Relaxed crystal structures

Ag2Al2SeS3 (C2), relaxed in r2SCANh:
{"group": "C2", "cell": {"a": 11.906, "b": 5.753, "c": 5.849, "beta": 118.58}, "sites": [["Ag", "4c", 0.1336, 0, 0.8713], ["Al", "4c", 0.127, 0.5175, 0.3822], ["Se", "2a", 0, 0.2969, 0], ["S", "2b", 0, 0.7187, 0.5], ["S", "4c", 0.2507, 0.2666, 0.7016]]}

Ag16Al15SbSe8S24 (P1), relaxed in r2SCANh:
{"group": "P1", "cell": {"a": 12.041, "b": 13.008, "c": 11.636, "alpha": 116.96, "beta": 61.2, "gamma": 102.17}, "sites": [["Ag", "1a", 0.1336, 0.9992, 0.564], ["Ag", "1a", 0.3881, 0.7511, 0.8141], ["Ag", "1a", 0.6553, 0.2521, 0.6987], ["Ag", "1a", 0.8861, 0.9784, 0.9143], ["Ag", "1a", 0.1382, 0.4795, 0.8195], ["Ag", "1a", 0.3705, 0.25, 0.072], ["Ag", "1a", 0.64, 0.7392, 0.9401], ["Ag", "1a", 0.8767, 0.4922, 0.1854], ["Ag", "1a", 0.1461, 0.985, 0.0554], ["Ag", "1a", 0.3787, 0.7486, 0.311], ["Ag", "1a", 0.649, 0.2308, 0.1797], ["Ag", "1a", 0.8852, 0.9901, 0.4322], ["Ag", "1a", 0.1275, 0.5, 0.3268], ["Ag", "1a", 0.3803, 0.2353, 0.5572], ["Ag", "1a", 0.6345, 0.7503, 0.4332], ["Ag", "1a", 0.8465, 0.4689, 0.7017], ["Sb", "1a", 0.1546, 0.7104, 0.6315], ["Al", "1a", 0.3931, 0.9992, 0.6872], ["Al", "1a", 0.6352, 0.9866, 0.8064], ["Al", "1a", 0.8809, 0.2337, 0.8175], ["Al", "1a", 0.1386, 0.2338, 0.9309], ["Al", "1a", 0.3826, 0.4831, 0.9402], ["Al", "1a", 0.6326, 0.4853, 0.0638], ["Al", "1a", 0.8863, 0.7299, 0.0574], ["Al", "1a", 0.1365, 0.7329, 0.1827], ["Al", "1a", 0.3827, 0.9854, 0.1892], ["Al", "1a", 0.6437, 0.9867, 0.3007], ["Al", "1a", 0.8848, 0.2298, 0.3053], ["Al", "1a", 0.1351, 0.2353, 0.4296], ["Al", "1a", 0.3838, 0.4773, 0.4426], ["Al", "1a", 0.6337, 0.4804, 0.5496], ["Al", "1a", 0.8629, 0.7251, 0.5614], ["Se", "1a", 0.0183, 0.8342, 0.9102], ["Se", "1a", 0.5044, 0.0965, 0.0536], ["Se", "1a", 0.0089, 0.345, 0.1768], ["Se", "1a", 0.4983, 0.5934, 0.3103], ["Se", "1a", 0.0052, 0.8372, 0.4319], ["Se", "1a", 0.5286, 0.1049, 0.5499], ["Se", "1a", 0.0064, 0.3422, 0.6799], ["Se", "1a", 0.5104, 0.59, 0.8008], ["S", "1a", -0.0414, 0.6096, 0.5805], ["S", "1a", 0.2755, 0.8897, 0.5779], ["S", "1a", 0.261, 0.1138, 0.915], ["S", "1a", 0.5105, 0.8897, 0.6956], ["S", "1a", 0.7642, 0.1089, 0.7087], ["S", "1a", 0.7557, 0.3605, 0.04], ["S", "1a", 0.0088, 0.1358, 0.8261], ["S", "1a", 0.2654, 0.3559, 0.8329], ["S", "1a", 0.258, 0.61, 0.165], ["S", "1a", 0.5089, 0.3853, 0.9521], ["S", "1a", 0.755, 0.6103, 0.9672], ["S", "1a", 0.7667, 0.8622, 0.2788], ["S", "1a", 0.0115, 0.6334, 0.0718], ["S", "1a", 0.2598, 0.8597, 0.0886], ["S", "1a", 0.258, 0.1135, 0.4109], ["S", "1a", 0.5136, 0.8888, 0.1964], ["S", "1a", 0.7725, 0.102, 0.1922], ["S", "1a", 0.7532, 0.3527, 0.5248], ["S", "1a", 0.0122, 0.1326, 0.3174], ["S", "1a", 0.2523, 0.3677, 0.3444], ["S", "1a", 0.2723, 0.5977, 0.6739], ["S", "1a", 0.5133, 0.3726, 0.4372], ["S", "1a", 0.7412, 0.6101, 0.4549], ["S", "1a", 0.7504, 0.8582, 0.7859]]}

Ag16BiAl15Se8S24 (P1), relaxed in r2SCANh:
{"group": "P1", "cell": {"a": 12.047, "b": 13.001, "c": 11.686, "alpha": 117.01, "beta": 61.3, "gamma": 102.36}, "sites": [["Ag", "1a", 0.1336, 0.9992, 0.564], ["Ag", "1a", 0.3906, 0.7453, 0.8122], ["Ag", "1a", 0.6555, 0.251, 0.6968], ["Ag", "1a", 0.878, 0.9813, 0.9193], ["Ag", "1a", 0.1363, 0.4779, 0.8209], ["Ag", "1a", 0.3699, 0.2435, 0.0677], ["Ag", "1a", 0.643, 0.7392, 0.939], ["Ag", "1a", 0.8778, 0.4889, 0.1843], ["Ag", "1a", 0.1476, 0.9876, 0.0623], ["Ag", "1a", 0.3823, 0.7417, 0.3033], ["Ag", "1a", 0.6529, 0.2277, 0.1744], ["Ag", "1a", 0.8832, 0.9886, 0.4323], ["Ag", "1a", 0.1382, 0.4931, 0.3153], ["Ag", "1a", 0.3792, 0.2348, 0.5576], ["Ag", "1a", 0.6283, 0.7448, 0.4389], ["Ag", "1a", 0.8546, 0.4771, 0.7005], ["Bi", "1a", 0.1483, 0.717, 0.6514], ["Al", "1a", 0.3922, 0.9953, 0.6836], ["Al", "1a", 0.6352, 0.9836, 0.804], ["Al", "1a", 0.8811, 0.2318, 0.8147], ["Al", "1a", 0.138, 0.2305, 0.9291], ["Al", "1a", 0.3844, 0.4796, 0.9365], ["Al", "1a", 0.6331, 0.482, 0.0611], ["Al", "1a", 0.8805, 0.731, 0.0673], ["Al", "1a", 0.1374, 0.731, 0.1801], ["Al", "1a", 0.384, 0.9832, 0.1874], ["Al", "1a", 0.6416, 0.985, 0.3036], ["Al", "1a", 0.8854, 0.2288, 0.3065], ["Al", "1a", 0.1359, 0.2333, 0.4295], ["Al", "1a", 0.3873, 0.4716, 0.4393], ["Al", "1a", 0.6358, 0.4767, 0.5476], ["Al", "1a", 0.866, 0.7235, 0.5553], ["Se", "1a", 0.0048, 0.8448, 0.9346], ["Se", "1a", 0.5065, 0.0933, 0.0508], ["Se", "1a", 0.01, 0.3412, 0.1743], ["Se", "1a", 0.4989, 0.5881, 0.307], ["Se", "1a", 0.0072, 0.8366, 0.4278], ["Se", "1a", 0.5269, 0.104, 0.5508], ["Se", "1a", 0.0067, 0.3407, 0.6781], ["Se", "1a", 0.5151, 0.5861, 0.7981], ["S", "1a", -0.0311, 0.6068, 0.5644], ["S", "1a", 0.2793, 0.8853, 0.5669], ["S", "1a", 0.2594, 0.1082, 0.9105], ["S", "1a", 0.5074, 0.8875, 0.6969], ["S", "1a", 0.7632, 0.1068, 0.7074], ["S", "1a", 0.7575, 0.3581, 0.0367], ["S", "1a", 0.0079, 0.1332, 0.824], ["S", "1a", 0.2648, 0.353, 0.8317], ["S", "1a", 0.2603, 0.6072, 0.1592], ["S", "1a", 0.5086, 0.3814, 0.9504], ["S", "1a", 0.7554, 0.609, 0.9677], ["S", "1a", 0.7585, 0.8595, 0.288], ["S", "1a", 0.0104, 0.6318, 0.0719], ["S", "1a", 0.2624, 0.8568, 0.0851], ["S", "1a", 0.2595, 0.1109, 0.4083], ["S", "1a", 0.5148, 0.8867, 0.1945], ["S", "1a", 0.7706, 0.1012, 0.1968], ["S", "1a", 0.7578, 0.353, 0.5258], ["S", "1a", 0.0114, 0.1315, 0.3196], ["S", "1a", 0.2556, 0.3628, 0.3405], ["S", "1a", 0.2799, 0.5885, 0.6694], ["S", "1a", 0.518, 0.3671, 0.4323], ["S", "1a", 0.7424, 0.6065, 0.4525], ["S", "1a", 0.7522, 0.8545, 0.7805]]}

Ag16BiAl15Se8S24 (P1), relaxed in HSE06:
{"group": "P1", "cell": {"a": 12.105, "b": 13.017, "c": 11.705, "alpha": 116.96, "beta": 61.53, "gamma": 102.31}, "sites": [["Ag", "1a", 0.1336, 0.9992, 0.564], ["Ag", "1a", 0.3892, 0.7467, 0.8146], ["Ag", "1a", 0.6494, 0.2501, 0.6971], ["Ag", "1a", 0.8742, 0.9867, 0.9245], ["Ag", "1a", 0.135, 0.481, 0.8208], ["Ag", "1a", 0.3702, 0.2444, 0.0676], ["Ag", "1a", 0.6395, 0.7412, 0.9403], ["Ag", "1a", 0.876, 0.491, 0.1861], ["Ag", "1a", 0.1432, 0.9907, 0.0661], ["Ag", "1a", 0.3814, 0.7427, 0.3043], ["Ag", "1a", 0.6484, 0.231, 0.1774], ["Ag", "1a", 0.8804, 0.9906, 0.4342], ["Ag", "1a", 0.1365, 0.4924, 0.3129], ["Ag", "1a", 0.3773, 0.238, 0.5597], ["Ag", "1a", 0.6242, 0.7451, 0.4423], ["Ag", "1a", 0.8586, 0.4828, 0.6997], ["Bi", "1a", 0.1424, 0.7218, 0.6609], ["Al", "1a", 0.3889, 0.996, 0.6858], ["Al", "1a", 0.6337, 0.9851, 0.8051], ["Al", "1a", 0.8792, 0.2334, 0.8154], ["Al", "1a", 0.1356, 0.2318, 0.9301], ["Al", "1a", 0.3817, 0.4813, 0.9382], ["Al", "1a", 0.6319, 0.483, 0.0606], ["Al", "1a", 0.876, 0.7333, 0.0717], ["Al", "1a", 0.1351, 0.7329, 0.1811], ["Al", "1a", 0.3814, 0.9849, 0.189], ["Al", "1a", 0.6382, 0.9863, 0.3057], ["Al", "1a", 0.882, 0.2312, 0.3099], ["Al", "1a", 0.1342, 0.2351, 0.4309], ["Al", "1a", 0.3856, 0.4735, 0.4398], ["Al", "1a", 0.6344, 0.4785, 0.5495], ["Al", "1a", 0.8649, 0.726, 0.5563], ["Se", "1a", -0.0021, 0.8494, 0.9424], ["Se", "1a", 0.5051, 0.0941, 0.0516], ["Se", "1a", 0.0068, 0.3416, 0.1749], ["Se", "1a", 0.4983, 0.5887, 0.3061], ["Se", "1a", 0.0052, 0.8389, 0.4282], ["Se", "1a", 0.5216, 0.1043, 0.5522], ["Se", "1a", 0.005, 0.3425, 0.6789], ["Se", "1a", 0.5128, 0.5874, 0.7993], ["S", "1a", -0.0285, 0.6101, 0.5618], ["S", "1a", 0.2767, 0.8841, 0.5688], ["S", "1a", 0.257, 0.1097, 0.9117], ["S", "1a", 0.5052, 0.8892, 0.6991], ["S", "1a", 0.7604, 0.1089, 0.7092], ["S", "1a", 0.7562, 0.3596, 0.0369], ["S", "1a", 0.0065, 0.1344, 0.8234], ["S", "1a", 0.2614, 0.3553, 0.8341], ["S", "1a", 0.2584, 0.6094, 0.1599], ["S", "1a", 0.5067, 0.383, 0.9509], ["S", "1a", 0.7534, 0.6109, 0.9686], ["S", "1a", 0.7539, 0.861, 0.2919], ["S", "1a", 0.0079, 0.6337, 0.073], ["S", "1a", 0.2597, 0.859, 0.0865], ["S", "1a", 0.2576, 0.1126, 0.4094], ["S", "1a", 0.512, 0.888, 0.1958], ["S", "1a", 0.7657, 0.1044, 0.2016], ["S", "1a", 0.7565, 0.356, 0.5292], ["S", "1a", 0.0085, 0.134, 0.3223], ["S", "1a", 0.2544, 0.3637, 0.3408], ["S", "1a", 0.2791, 0.5909, 0.6689], ["S", "1a", 0.5159, 0.3699, 0.4347], ["S", "1a", 0.7413, 0.6081, 0.4542], ["S", "1a", 0.7516, 0.8565, 0.7813]]}

Ag16Al15SbSe8S24 (P1), relaxed in HSE06:
{"group": "P1", "cell": {"a": 12.101, "b": 13.034, "c": 11.654, "alpha": 116.94, "beta": 61.34, "gamma": 102.12}, "sites": [["Ag", "1a", 0.1336, 0.9992, 0.564], ["Ag", "1a", 0.3889, 0.7509, 0.8148], ["Ag", "1a", 0.6503, 0.2502, 0.699], ["Ag", "1a", 0.885, 0.9804, 0.917], ["Ag", "1a", 0.1368, 0.4802, 0.8198], ["Ag", "1a", 0.3714, 0.2494, 0.0717], ["Ag", "1a", 0.6384, 0.7403, 0.9403], ["Ag", "1a", 0.876, 0.4923, 0.1862], ["Ag", "1a", 0.1437, 0.9865, 0.0572], ["Ag", "1a", 0.3782, 0.7487, 0.3127], ["Ag", "1a", 0.6466, 0.2319, 0.1808], ["Ag", "1a", 0.8841, 0.9907, 0.4325], ["Ag", "1a", 0.1275, 0.4987, 0.3245], ["Ag", "1a", 0.38, 0.2369, 0.558], ["Ag", "1a", 0.6319, 0.7497, 0.4348], ["Ag", "1a", 0.8513, 0.4731, 0.7001], ["Sb", "1a", 0.1533, 0.7116, 0.6353], ["Al", "1a", 0.3914, 0.9992, 0.6882], ["Al", "1a", 0.6348, 0.9869, 0.8064], ["Al", "1a", 0.8798, 0.2341, 0.8176], ["Al", "1a", 0.1374, 0.2341, 0.9312], ["Al", "1a", 0.3813, 0.4836, 0.9411], ["Al", "1a", 0.6321, 0.4854, 0.0632], ["Al", "1a", 0.884, 0.7302, 0.0594], ["Al", "1a", 0.1356, 0.7336, 0.1827], ["Al", "1a", 0.3814, 0.9856, 0.1898], ["Al", "1a", 0.6421, 0.9866, 0.3011], ["Al", "1a", 0.883, 0.2306, 0.3073], ["Al", "1a", 0.1345, 0.2357, 0.43], ["Al", "1a", 0.3831, 0.4777, 0.4433], ["Al", "1a", 0.6337, 0.4807, 0.5503], ["Al", "1a", 0.8627, 0.7262, 0.5609], ["Se", "1a", 0.0159, 0.8346, 0.9126], ["Se", "1a", 0.5041, 0.096, 0.0537], ["Se", "1a", 0.0073, 0.3445, 0.1771], ["Se", "1a", 0.4977, 0.593, 0.3099], ["Se", "1a", 0.0044, 0.8384, 0.4315], ["Se", "1a", 0.5257, 0.1043, 0.5499], ["Se", "1a", 0.0055, 0.3424, 0.68], ["Se", "1a", 0.51, 0.5899, 0.8012], ["S", "1a", -0.0387, 0.6114, 0.5773], ["S", "1a", 0.2737, 0.889, 0.5795], ["S", "1a", 0.26, 0.1144, 0.9153], ["S", "1a", 0.5094, 0.8904, 0.6966], ["S", "1a", 0.7627, 0.1097, 0.7095], ["S", "1a", 0.7551, 0.3609, 0.0399], ["S", "1a", 0.008, 0.1362, 0.8258], ["S", "1a", 0.2637, 0.3567, 0.8342], ["S", "1a", 0.2573, 0.6111, 0.165], ["S", "1a", 0.5078, 0.3858, 0.9525], ["S", "1a", 0.7539, 0.6108, 0.9674], ["S", "1a", 0.7643, 0.8623, 0.2803], ["S", "1a", 0.0101, 0.6339, 0.0726], ["S", "1a", 0.2586, 0.8605, 0.0888], ["S", "1a", 0.2574, 0.114, 0.4111], ["S", "1a", 0.512, 0.8888, 0.197], ["S", "1a", 0.7701, 0.1033, 0.1948], ["S", "1a", 0.753, 0.3539, 0.5272], ["S", "1a", 0.0109, 0.1336, 0.3186], ["S", "1a", 0.2521, 0.3677, 0.3446], ["S", "1a", 0.2724, 0.598, 0.6743], ["S", "1a", 0.5129, 0.3738, 0.4383], ["S", "1a", 0.7408, 0.6104, 0.4557], ["S", "1a", 0.7509, 0.859, 0.7856]]}

Ag16Al15BSe8S24 (P1), relaxed in r2SCANh:
{"group": "P1", "cell": {"a": 11.789, "b": 12.873, "c": 11.672, "alpha": 116.95, "beta": 61.26, "gamma": 102.57}, "sites": [["Ag", "1a", 0.1336, 0.9992, 0.564], ["Ag", "1a", 0.3538, 0.752, 0.8074], ["Ag", "1a", 0.6216, 0.2482, 0.6831], ["Ag", "1a", 0.8712, 1.0045, 0.9388], ["Ag", "1a", 0.1346, 0.5116, 0.805], ["Ag", "1a", 0.3651, 0.2555, 0.0581], ["Ag", "1a", 0.632, 0.755, 0.9365], ["Ag", "1a", 0.8608, 0.5064, 0.1864], ["Ag", "1a", 0.1254, 1.0003, 0.0556], ["Ag", "1a", 0.3539, 0.7597, 0.3214], ["Ag", "1a", 0.6219, 0.2621, 0.1986], ["Ag", "1a", 0.86, 1.006, 0.4355], ["Ag", "1a", 0.1262, 0.5104, 0.3231], ["Ag", "1a", 0.366, 0.2567, 0.5576], ["Ag", "1a", 0.6476, 0.7552, 0.4288], ["Ag", "1a", 0.8734, 0.507, 0.6711], ["B", "1a", 0.1254, 0.7463, 0.6751], ["Al", "1a", 0.3632, 0.9864, 0.6875], ["Al", "1a", 0.6237, 0.9953, 0.803], ["Al", "1a", 0.8692, 0.2465, 0.8101], ["Al", "1a", 0.1242, 0.2477, 0.9276], ["Al", "1a", 0.3682, 0.4978, 0.936], ["Al", "1a", 0.6244, 0.4972, 0.0509], ["Al", "1a", 0.878, 0.7423, 0.0448], ["Al", "1a", 0.1235, 0.7461, 0.1772], ["Al", "1a", 0.3682, 0.9953, 0.185], ["Al", "1a", 0.6232, 0.9931, 0.2989], ["Al", "1a", 0.8688, 0.2469, 0.3103], ["Al", "1a", 0.1243, 0.2452, 0.4264], ["Al", "1a", 0.3638, 0.5068, 0.4376], ["Al", "1a", 0.6237, 0.5005, 0.5567], ["Al", "1a", 0.8793, 0.752, 0.5669], ["Se", "1a", 0.0122, 0.8434, 0.8947], ["Se", "1a", 0.4968, 0.1064, 0.0499], ["Se", "1a", -0.0021, 0.3587, 0.1758], ["Se", "1a", 0.5012, 0.6125, 0.2982], ["Se", "1a", -0.0026, 0.8587, 0.424], ["Se", "1a", 0.4877, 0.0958, 0.5464], ["Se", "1a", -0.0028, 0.3565, 0.6726], ["Se", "1a", 0.4932, 0.611, 0.8021], ["S", "1a", 0.0143, 0.6595, 0.5809], ["S", "1a", 0.2319, 0.8568, 0.5937], ["S", "1a", 0.2467, 0.1217, 0.9067], ["S", "1a", 0.5001, 0.8899, 0.6891], ["S", "1a", 0.7451, 0.1223, 0.7065], ["S", "1a", 0.7446, 0.3719, 0.0335], ["S", "1a", -0.0029, 0.1454, 0.8183], ["S", "1a", 0.246, 0.3742, 0.8301], ["S", "1a", 0.2445, 0.6221, 0.1597], ["S", "1a", 0.4969, 0.3957, 0.9414], ["S", "1a", 0.7509, 0.6184, 0.9472], ["S", "1a", 0.7558, 0.871, 0.2685], ["S", "1a", -0.0021, 0.6436, 0.0657], ["S", "1a", 0.2452, 0.8721, 0.0803], ["S", "1a", 0.2454, 0.1205, 0.4088], ["S", "1a", 0.4935, 0.8914, 0.1928], ["S", "1a", 0.7436, 0.1237, 0.207], ["S", "1a", 0.7434, 0.3714, 0.5348], ["S", "1a", -0.0024, 0.144, 0.3148], ["S", "1a", 0.2481, 0.3724, 0.3302], ["S", "1a", 0.231, 0.6378, 0.6577], ["S", "1a", 0.4896, 0.4072, 0.4528], ["S", "1a", 0.7581, 0.6236, 0.4604], ["S", "1a", 0.7494, 0.8755, 0.7868]]}

Ag15CuAl16Se8S24 (P1), relaxed in r2SCANh:
{"group": "P1", "cell": {"a": 11.915, "b": 12.84, "c": 11.622, "alpha": 116.87, "beta": 61.63, "gamma": 102.33}, "sites": [["Cu", "1a", 0.1313, 0.9998, 0.5654], ["Ag", "1a", 0.3644, 0.749, 0.8122], ["Ag", "1a", 0.6358, 0.2515, 0.6879], ["Ag", "1a", 0.8689, 1.0025, 0.9316], ["Ag", "1a", 0.1342, 0.5048, 0.8154], ["Ag", "1a", 0.365, 0.2507, 0.0611], ["Ag", "1a", 0.6347, 0.7475, 0.939], ["Ag", "1a", 0.8665, 0.4993, 0.185], ["Ag", "1a", 0.134, 0.9991, 0.0635], ["Ag", "1a", 0.3646, 0.7502, 0.3152], ["Ag", "1a", 0.6322, 0.2478, 0.1897], ["Ag", "1a", 0.868, 0.9962, 0.4364], ["Ag", "1a", 0.1333, 0.4931, 0.3113], ["Ag", "1a", 0.3656, 0.2477, 0.5572], ["Ag", "1a", 0.632, 0.7503, 0.4396], ["Ag", "1a", 0.8677, 0.4996, 0.6844], ["Al", "1a", 0.1262, 0.7449, 0.6762], ["Al", "1a", 0.3712, 0.9918, 0.6836], ["Al", "1a", 0.6223, 0.9905, 0.8066], ["Al", "1a", 0.874, 0.2371, 0.8087], ["Al", "1a", 0.128, 0.2374, 0.9219], ["Al", "1a", 0.3721, 0.4906, 0.9368], ["Al", "1a", 0.6285, 0.4888, 0.0529], ["Al", "1a", 0.8744, 0.7413, 0.0613], ["Al", "1a", 0.127, 0.7432, 0.185], ["Al", "1a", 0.3704, 0.9897, 0.1919], ["Al", "1a", 0.6281, 0.9904, 0.3034], ["Al", "1a", 0.8746, 0.2393, 0.3093], ["Al", "1a", 0.1261, 0.2365, 0.433], ["Al", "1a", 0.372, 0.4905, 0.4367], ["Al", "1a", 0.628, 0.4918, 0.5536], ["Al", "1a", 0.873, 0.7434, 0.5627], ["Se", "1a", -0.0003, 0.8521, 0.9245], ["Se", "1a", 0.4953, 0.1007, 0.0547], ["Se", "1a", 0.0003, 0.3473, 0.1694], ["Se", "1a", 0.4999, 0.5999, 0.2994], ["Se", "1a", 0.0077, 0.8586, 0.4345], ["Se", "1a", 0.5021, 0.1026, 0.5494], ["Se", "1a", -0.0003, 0.3516, 0.6776], ["Se", "1a", 0.5001, 0.6013, 0.8007], ["S", "1a", 0.0002, 0.6395, 0.5674], ["S", "1a", 0.2409, 0.8771, 0.5825], ["S", "1a", 0.2498, 0.1163, 0.9077], ["S", "1a", 0.496, 0.8899, 0.695], ["S", "1a", 0.7477, 0.1153, 0.7085], ["S", "1a", 0.7507, 0.3631, 0.0327], ["S", "1a", 0.0097, 0.1311, 0.8004], ["S", "1a", 0.2504, 0.3669, 0.8305], ["S", "1a", 0.2488, 0.6153, 0.1609], ["S", "1a", 0.5003, 0.3896, 0.9443], ["S", "1a", 0.7528, 0.6149, 0.9569], ["S", "1a", 0.7506, 0.8663, 0.2842], ["S", "1a", 0.0004, 0.6426, 0.0743], ["S", "1a", 0.2505, 0.866, 0.084], ["S", "1a", 0.24, 0.1067, 0.4195], ["S", "1a", 0.5009, 0.8882, 0.195], ["S", "1a", 0.7525, 0.1148, 0.2046], ["S", "1a", 0.7515, 0.3668, 0.5313], ["S", "1a", 0, 0.1385, 0.3208], ["S", "1a", 0.2502, 0.3618, 0.3345], ["S", "1a", 0.2489, 0.6203, 0.6568], ["S", "1a", 0.4997, 0.3905, 0.4457], ["S", "1a", 0.7516, 0.6182, 0.4568], ["S", "1a", 0.7464, 0.8666, 0.7858]]}

Ag16InAl15Se8S24 (P1), relaxed in r2SCANh:
{"group": "P1", "cell": {"a": 11.96, "b": 12.936, "c": 11.714, "alpha": 116.92, "beta": 61.5, "gamma": 102.5}, "sites": [["Ag", "1a", 0.1336, 0.9992, 0.564], ["Ag", "1a", 0.3751, 0.7475, 0.8128], ["Ag", "1a", 0.6389, 0.2498, 0.692], ["Ag", "1a", 0.8612, 0.9979, 0.9351], ["Ag", "1a", 0.1324, 0.4921, 0.8173], ["Ag", "1a", 0.3645, 0.2454, 0.0625], ["Ag", "1a", 0.6353, 0.7461, 0.9393], ["Ag", "1a", 0.8687, 0.4954, 0.185], ["Ag", "1a", 0.1375, 0.9973, 0.0676], ["Ag", "1a", 0.3742, 0.7427, 0.3009], ["Ag", "1a", 0.6384, 0.2422, 0.1835], ["Ag", "1a", 0.8693, 0.9948, 0.4352], ["Ag", "1a", 0.1362, 0.4938, 0.3089], ["Ag", "1a", 0.3671, 0.2447, 0.5609], ["Ag", "1a", 0.6264, 0.7456, 0.4431], ["Ag", "1a", 0.8602, 0.4934, 0.6931], ["In", "1a", 0.1267, 0.7377, 0.6817], ["Al", "1a", 0.3773, 0.9913, 0.6852], ["Al", "1a", 0.6281, 0.9876, 0.8042], ["Al", "1a", 0.8742, 0.237, 0.812], ["Al", "1a", 0.1281, 0.2358, 0.9292], ["Al", "1a", 0.375, 0.4855, 0.9359], ["Al", "1a", 0.6273, 0.4864, 0.0561], ["Al", "1a", 0.8701, 0.7386, 0.0692], ["Al", "1a", 0.1284, 0.737, 0.1798], ["Al", "1a", 0.3751, 0.988, 0.1871], ["Al", "1a", 0.6285, 0.9887, 0.3068], ["Al", "1a", 0.8749, 0.2365, 0.3114], ["Al", "1a", 0.1279, 0.238, 0.4304], ["Al", "1a", 0.3765, 0.4827, 0.4366], ["Al", "1a", 0.6283, 0.4847, 0.5521], ["Al", "1a", 0.8697, 0.734, 0.5584], ["Se", "1a", -0.01, 0.8575, 0.9445], ["Se", "1a", 0.5008, 0.0975, 0.0501], ["Se", "1a", 0.0007, 0.3457, 0.1743], ["Se", "1a", 0.4986, 0.5945, 0.3015], ["Se", "1a", 0.0014, 0.8458, 0.426], ["Se", "1a", 0.5058, 0.1023, 0.5523], ["Se", "1a", 0.0006, 0.3473, 0.6767], ["Se", "1a", 0.5044, 0.5941, 0.7993], ["S", "1a", -0.0104, 0.6255, 0.5632], ["S", "1a", 0.263, 0.8701, 0.571], ["S", "1a", 0.2497, 0.1114, 0.9087], ["S", "1a", 0.4997, 0.889, 0.6974], ["S", "1a", 0.7528, 0.1124, 0.7076], ["S", "1a", 0.7512, 0.3625, 0.0337], ["S", "1a", 0.0007, 0.1363, 0.8204], ["S", "1a", 0.2526, 0.3607, 0.8328], ["S", "1a", 0.2513, 0.6119, 0.1571], ["S", "1a", 0.5006, 0.3857, 0.9472], ["S", "1a", 0.7499, 0.6138, 0.9626], ["S", "1a", 0.746, 0.863, 0.2907], ["S", "1a", 0.001, 0.6374, 0.0714], ["S", "1a", 0.2533, 0.8623, 0.0835], ["S", "1a", 0.251, 0.1136, 0.4083], ["S", "1a", 0.5038, 0.889, 0.1948], ["S", "1a", 0.7528, 0.1122, 0.2084], ["S", "1a", 0.7512, 0.3619, 0.5321], ["S", "1a", 0.0009, 0.1372, 0.3223], ["S", "1a", 0.2508, 0.3634, 0.3345], ["S", "1a", 0.2611, 0.6049, 0.6616], ["S", "1a", 0.5046, 0.3809, 0.4406], ["S", "1a", 0.7466, 0.6115, 0.4556], ["S", "1a", 0.749, 0.8609, 0.7814]]}

Ag16GaAl15Se8S24 (P1), relaxed in r2SCANh:
{"group": "P1", "cell": {"a": 11.908, "b": 12.915, "c": 11.698, "alpha": 116.93, "beta": 61.44, "gamma": 102.52}, "sites": [["Ag", "1a", 0.1336, 0.9992, 0.564], ["Ag", "1a", 0.3679, 0.7495, 0.8113], ["Ag", "1a", 0.6333, 0.2487, 0.6892], ["Ag", "1a", 0.8646, 1, 0.9362], ["Ag", "1a", 0.1337, 0.4981, 0.8132], ["Ag", "1a", 0.3657, 0.2489, 0.0613], ["Ag", "1a", 0.6337, 0.7488, 0.9388], ["Ag", "1a", 0.8665, 0.4989, 0.1855], ["Ag", "1a", 0.134, 0.9986, 0.0642], ["Ag", "1a", 0.3671, 0.7484, 0.3092], ["Ag", "1a", 0.6331, 0.2487, 0.1888], ["Ag", "1a", 0.8667, 0.9989, 0.436], ["Ag", "1a", 0.1333, 0.4988, 0.3134], ["Ag", "1a", 0.3663, 0.2489, 0.5606], ["Ag", "1a", 0.634, 0.7487, 0.4385], ["Ag", "1a", 0.8648, 0.4983, 0.6865], ["Ga", "1a", 0.1262, 0.7407, 0.6808], ["Al", "1a", 0.373, 0.9899, 0.6866], ["Al", "1a", 0.627, 0.99, 0.8042], ["Al", "1a", 0.8729, 0.2401, 0.8119], ["Al", "1a", 0.1271, 0.2398, 0.9293], ["Al", "1a", 0.373, 0.4897, 0.9366], ["Al", "1a", 0.6268, 0.49, 0.0547], ["Al", "1a", 0.8729, 0.7398, 0.0618], ["Al", "1a", 0.1271, 0.7399, 0.1793], ["Al", "1a", 0.373, 0.9901, 0.1869], ["Al", "1a", 0.6271, 0.9901, 0.3045], ["Al", "1a", 0.873, 0.2399, 0.3117], ["Al", "1a", 0.127, 0.2403, 0.4295], ["Al", "1a", 0.3727, 0.4904, 0.4373], ["Al", "1a", 0.6271, 0.4898, 0.5541], ["Al", "1a", 0.8731, 0.7398, 0.5616], ["Se", "1a", -0.0018, 0.8523, 0.9279], ["Se", "1a", 0.4997, 0.1001, 0.0505], ["Se", "1a", -0.0002, 0.3499, 0.1754], ["Se", "1a", 0.4999, 0.6003, 0.3009], ["Se", "1a", 0.0001, 0.85, 0.4256], ["Se", "1a", 0.4998, 0.1002, 0.5507], ["Se", "1a", -0.0004, 0.3501, 0.6757], ["Se", "1a", 0.5005, 0.5997, 0.8005], ["S", "1a", -0.0012, 0.6374, 0.5696], ["S", "1a", 0.2519, 0.866, 0.5806], ["S", "1a", 0.2493, 0.1153, 0.9088], ["S", "1a", 0.5004, 0.8894, 0.6948], ["S", "1a", 0.7506, 0.1156, 0.7078], ["S", "1a", 0.7493, 0.3655, 0.034], ["S", "1a", 0, 0.1395, 0.8202], ["S", "1a", 0.2506, 0.3653, 0.8327], ["S", "1a", 0.2494, 0.6153, 0.1585], ["S", "1a", 0.4999, 0.3892, 0.9455], ["S", "1a", 0.7504, 0.6156, 0.9582], ["S", "1a", 0.7497, 0.8658, 0.2839], ["S", "1a", 0.0003, 0.6393, 0.0698], ["S", "1a", 0.2508, 0.8655, 0.0829], ["S", "1a", 0.2493, 0.1157, 0.4089], ["S", "1a", 0.5004, 0.8896, 0.195], ["S", "1a", 0.7502, 0.1158, 0.2082], ["S", "1a", 0.7489, 0.365, 0.5337], ["S", "1a", 0.0001, 0.1394, 0.3202], ["S", "1a", 0.2503, 0.366, 0.3332], ["S", "1a", 0.2507, 0.6157, 0.6604], ["S", "1a", 0.4999, 0.3894, 0.4452], ["S", "1a", 0.7507, 0.6153, 0.4576], ["S", "1a", 0.7492, 0.8654, 0.7836]]}
